Relaxed structures: I-42d SiO2(001) on R-3m BaTiF6(01-12)

3 cells of SiO2(001) on 2 of BaTiF6(01-12), with [010] along [01-1-1]; the film is strained by +0.2% and −0.3% in the plane and +0.0% along its normal. The learned potential PET-MAD placed the film on the substrate, for up to three pairs of terminations. DFT then relaxed up to 6 Å on each side of the interface, with the rest of the substrate held and the rest of the film rigid, and the same atoms of each slab alone.

The interface (12 Ba, 72 F, 60 O, 30 Si and 12 Ti atoms), relaxed in r2SCAN+rVV10:
186
Lattice="4.8692 0 0 0 14.6916 0 0 0 50.4" pbc="T T F"
F 3.099 0.005 6.584
F 3.099 7.351 6.584
F 0.161 1.454 7.68
F 0.159 5.893 7.679
F 0.161 8.8 7.68
F 0.159 13.238 7.679
Ti 3.955 0 8.145
Ti 3.955 7.346 8.145
Ba 1.547 3.671 8.494
Ba 1.547 11.016 8.494
F 2.718 1.282 8.891
F 2.719 6.064 8.892
F 2.718 8.627 8.891
F 2.719 13.41 8.892
F 3.916 3.671 9.699
F 3.916 11.017 9.699
F 4.707 0.004 9.918
F 4.707 7.35 9.918
F 0.954 2.392 10.845
F 0.951 4.954 10.844
F 0.954 9.738 10.845
F 0.951 12.3 10.844
Ba 2.198 0 11.327
Ba 2.198 7.346 11.327
Ti 4.612 3.672 11.473
Ti 4.612 11.018 11.473
F 3.407 2.387 12.044
F 3.404 4.955 12.042
F 3.407 9.733 12.044
F 3.404 12.301 12.042
F 4.543 0 12.854
F 4.543 7.346 12.854
F 0.493 3.673 13.167
F 0.493 11.019 13.167
F 1.625 1.294 13.955
F 1.625 6.052 13.955
F 1.625 8.639 13.955
F 1.625 13.398 13.955
Ti 0.419 0 14.573
Ba 2.854 3.673 14.573
Ti 0.419 7.346 14.573
Ba 2.854 11.019 14.573
F 4.082 1.294 15.191
F 4.082 6.052 15.191
F 4.082 8.639 15.191
F 4.082 13.398 15.191
F 0.346 3.673 15.98
F 0.346 11.019 15.98
F 1.165 0 16.292
F 1.165 7.346 16.292
F 2.297 2.379 17.08
F 2.297 4.967 17.08
F 2.297 9.725 17.08
F 2.297 12.312 17.08
Ba 3.526 0 17.699
Ti 1.091 3.673 17.699
Ba 3.526 7.346 17.699
Ti 1.091 11.019 17.699
F 4.754 2.379 18.317
F 4.754 4.967 18.317
F 4.754 9.725 18.317
F 4.754 12.312 18.317
F 1.017 0 19.105
F 1.017 7.346 19.105
F 1.837 3.673 19.418
F 1.837 11.019 19.418
F 2.922 1.339 20.126
F 3.026 6.11 20.226
F 2.887 8.69 20.191
F 3.026 13.443 20.197
Ti 1.788 0.022 20.825
Ba 4.209 3.662 20.823
Ti 1.754 7.349 20.839
Ba 4.17 11.027 20.779
F 0.479 1.216 21.419
F 0.424 8.521 21.427
F 0.703 5.94 21.48
F 0.727 13.332 21.513
F 1.614 10.787 22.171
F 1.759 3.358 22.293
F 2.626 0.207 22.464
F 2.507 7.506 22.534
F 3.489 5.047 23.187
F 3.445 12.308 23.202
F 3.727 9.833 23.451
F 3.903 2.595 23.618
Ti 2.301 10.987 23.83
Ti 2.43 3.697 23.954
Ba 0.231 0.081 24.082
Ba 4.868 7.33 24.063
F 1.102 4.873 24.396
F 1.129 12.207 24.513
F 1.413 9.6 24.628
F 1.609 2.357 24.852
O 2.965 14.493 25.389
O 2.651 6.87 25.591
F 3.289 11.211 25.668
F 3.344 4.346 25.759
Si 2.942 5.736 26.62
Si 2.586 14.483 26.905
O 1.042 0.293 27.125
Si 3.138 11.457 27.266
O 4.259 6.036 27.52
O 2.615 12.931 27.523
O 1.814 5.102 27.59
O 2.163 10.294 27.804
O 4.624 11.213 27.759
O 3.486 0.717 27.923
Si 0.128 0.506 28.446
Si 0.543 5.483 28.498
Si 0.822 10.467 28.7
O 0.202 9.082 29.223
O 4.864 4.211 29.322
O 0.137 13.829 29.298
O 0.712 1.706 29.359
O 1.008 6.623 29.55
O 1.195 11.444 29.921
Si 0.442 2.998 30.292
Si 0.505 7.934 30.33
Si 0.535 12.819 30.46
O 1.719 3.508 31.156
O 4.075 7.546 31.201
O 4.146 2.596 31.325
O 1.65 8.515 31.303
O 4.077 12.378 31.258
O 1.638 13.515 31.392
Si 2.894 3.113 32.197
Si 2.894 8.011 32.197
Si 2.894 12.908 32.197
O 2.368 1.887 33.105
O 3.422 4.337 33.106
O 2.368 6.785 33.105
O 3.422 9.235 33.106
O 2.368 11.682 33.105
O 3.422 14.132 33.106
Si 2.893 0.664 34.015
Si 2.893 5.561 34.015
Si 2.893 10.458 34.015
O 1.675 0.135 34.929
O 4.109 1.193 34.933
O 1.675 5.032 34.929
O 4.109 6.09 34.933
O 1.675 9.93 34.929
O 4.109 10.987 34.933
Si 0.459 0.665 35.845
Si 0.459 5.562 35.845
Si 0.459 10.459 35.845
O 0.988 1.889 36.754
O 4.803 4.336 36.753
O 0.988 6.786 36.754
O 4.803 9.233 36.753
O 0.988 11.683 36.754
O 4.803 14.13 36.753
Si 0.459 3.112 37.664
Si 0.459 8.01 37.664
Si 0.459 12.907 37.664
O 4.137 2.608 38.618
O 1.691 3.615 38.576
O 4.137 7.506 38.618
O 1.691 8.512 38.576
O 4.137 12.403 38.618
O 1.691 13.409 38.576
Si 2.844 2.971 39.501
Si 2.844 7.869 39.501
Si 2.844 12.766 39.501
O 2.334 1.605 40.179
O 2.334 6.502 40.179
O 2.334 11.399 40.179
O 3.201 4.044 40.656
O 3.201 8.941 40.656
O 3.201 13.838 40.656
Si 2.6 0.486 41.314
Si 2.6 5.383 41.314
Si 2.6 10.28 41.314
O 1.165 0.222 42.017
O 1.165 5.119 42.017
O 1.165 10.016 42.017
O 3.626 1.034 42.43
O 3.626 5.932 42.43
O 3.626 10.829 42.43
Si 0.269 1.249 42.884
Si 0.269 6.146 42.884
Si 0.269 11.043 42.884
O 0.775 2.335 43.803
O 0.775 7.232 43.803
O 0.775 12.129 43.803

The strained slab of I-42d SiO2(001) alone (60 O and 30 Si atoms), relaxed in r2SCAN+rVV10:
90
Lattice="4.8692 0 0 0 14.6916 0 0 0 32" pbc="T T F"
O 2.362 7.313 7.18
O 2.984 12.893 7.361
Si 2.853 6.257 8.139
O 1.282 0.156 8.313
Si 2.683 14.091 8.469
Si 3.055 11.758 8.582
O 4.331 6.09 8.71
O 4.525 11.163 8.713
O 3.71 0.614 8.768
O 1.92 5.131 8.843
O 2.079 10.484 8.754
Si 0.264 0.483 9.522
Si 0.586 5.495 9.7
Si 0.74 10.466 9.666
O 2.684 12.952 9.678
O 0.27 9.017 10.213
O 0.735 1.763 10.389
O 4.848 4.226 10.464
O 0.153 13.912 10.491
O 1.063 6.611 10.764
O 1.001 11.363 10.979
Si 0.444 2.992 11.4
Si 0.521 7.979 11.431
Si 0.524 12.786 11.558
O 1.722 3.5 12.26
O 4.055 7.595 12.262
O 4.146 2.582 12.427
O 1.633 8.547 12.445
O 4.087 12.38 12.4
O 1.639 13.465 12.491
Si 2.896 3.115 13.307
Si 2.896 8.012 13.307
Si 2.896 12.909 13.307
O 2.371 1.889 14.215
O 3.425 4.339 14.216
O 2.371 6.786 14.215
O 3.425 9.236 14.216
O 2.371 11.683 14.215
O 3.425 14.133 14.216
Si 2.895 0.665 15.126
Si 2.895 5.562 15.126
Si 2.895 10.46 15.126
O 1.677 0.137 16.039
O 4.111 1.194 16.043
O 1.677 5.034 16.039
O 4.111 6.091 16.043
O 1.677 9.931 16.039
O 4.111 10.989 16.043
Si 0.461 0.666 16.956
Si 0.461 5.563 16.956
Si 0.461 10.461 16.956
O 0.99 1.89 17.865
O 4.805 4.338 17.864
O 0.99 6.787 17.865
O 4.805 9.235 17.864
O 0.99 11.684 17.865
O 4.805 14.132 17.864
Si 0.461 3.114 18.774
Si 0.461 8.011 18.774
Si 0.461 12.908 18.774
O 4.139 2.61 19.729
O 1.694 3.616 19.686
O 4.139 7.507 19.729
O 1.694 8.514 19.686
O 4.139 12.404 19.729
O 1.694 13.411 19.686
Si 2.846 2.973 20.611
Si 2.846 7.87 20.611
Si 2.846 12.767 20.611
O 2.337 1.606 21.29
O 2.337 6.503 21.29
O 2.337 11.4 21.29
O 3.203 4.045 21.766
O 3.203 8.943 21.766
O 3.203 13.84 21.766
Si 2.603 0.487 22.424
Si 2.603 5.385 22.424
Si 2.603 10.282 22.424
O 1.167 0.223 23.127
O 1.167 5.12 23.127
O 1.167 10.017 23.127
O 3.628 1.036 23.541
O 3.628 5.933 23.541
O 3.628 10.83 23.541
Si 0.271 1.25 23.994
Si 0.271 6.147 23.994
Si 0.271 11.044 23.994
O 0.778 2.336 24.914
O 0.778 7.233 24.914
O 0.778 12.131 24.914
